Relaxed crystal structures

BeSO4 (Pc), relaxed in r2SCAN:
{"group": "Pn", "cell": {"a": 6.34, "b": 4.686, "c": 4.63, "beta": 89.95}, "sites": [["S", "2a", 0.125, 0.8078, 0], ["Be", "2a", 0.3757, 0.3079, -0.0011], ["O", "2a", 0.0809, 0.7771, 0.3109], ["O", "2a", 0.9365, 0.7201, 0.8379], ["O", "2a", 0.1731, 0.1073, 0.9304], ["O", "2a", 0.3102, 0.6333, 0.923]]}

B2S2O9 (C2), relaxed in r2SCAN:
{"group": "C2", "cell": {"a": 7.781, "b": 4.186, "c": 8.877, "beta": 94.47}, "sites": [["S", "4c", 0.3309, 0, 0.2599], ["B", "4c", -0.0025, -0.0011, 0.1404], ["O", "2a", 0, 0.1386, 0], ["O", "4c", 0.3684, 0.2325, 0.1351], ["O", "4c", 0.4616, 0.7338, 0.2612], ["O", "4c", 0.1652, 0.8417, 0.1995], ["O", "4c", 0.3295, 0.1418, 0.4034]]}

Be2(SO4)F2 (C2), relaxed in r2SCAN:
{"group": "C2", "cell": {"a": 7.967, "b": 4.683, "c": 5.134, "beta": 90.35}, "sites": [["S", "2a", 0, 0.46, 0], ["Be", "4c", 0.27, 0.2577, 0.3296], ["O", "4c", 0.1391, 0.2764, 0.0865], ["O", "4c", 0.0525, 0.6405, 0.7802], ["F", "4c", 0.2996, 0.5497, 0.4615]]}

B2SO6 (C2), relaxed in r2SCAN:
{"group": "C2", "cell": {"a": 7.674, "b": 4.363, "c": 4.912, "beta": 89.16}, "sites": [["S", "2a", 0, 0.46, 0], ["B", "4c", 0.2673, 0.2761, 0.3682], ["O", "4c", 0.1384, 0.2617, 0.1042], ["O", "4c", 0.0613, 0.6607, 0.7751], ["O", "4c", 0.2954, 0.577, 0.4377]]}

BSO4F (Cc), relaxed in r2SCAN:
{"group": "Cc", "cell": {"a": 5.132, "b": 7.797, "c": 8.259, "beta": 107.21}, "sites": [["S", "4a", 0.209, 0.9479, 0.153], ["B", "4a", 0.0459, 0.8001, 0.8443], ["O", "4a", 0.0017, 0.8732, 0.0001], ["O", "4a", 0.0237, 0.0576, 0.2189], ["O", "4a", 0.793, 0.6955, 0.7801], ["O", "4a", 0.4306, 0.0305, 0.117], ["F", "4a", 0.2803, 0.7124, 0.8723]]}

Be2(SO4)F2 (Fdd2), relaxed in r2SCAN:
{"group": "Fdd2", "cell": {"a": 19.175, "b": 6.38, "c": 6.95}, "sites": [["S", "8a", 0, 0, 0], ["Be", "16b", 0.0822, 0.7482, 0.2475], ["O", "16b", 0.0613, 0.9511, 0.1195], ["O", "16b", 0.0161, 0.1844, 0.8804], ["F", "16b", 0.1038, 0.5607, 0.12]]}
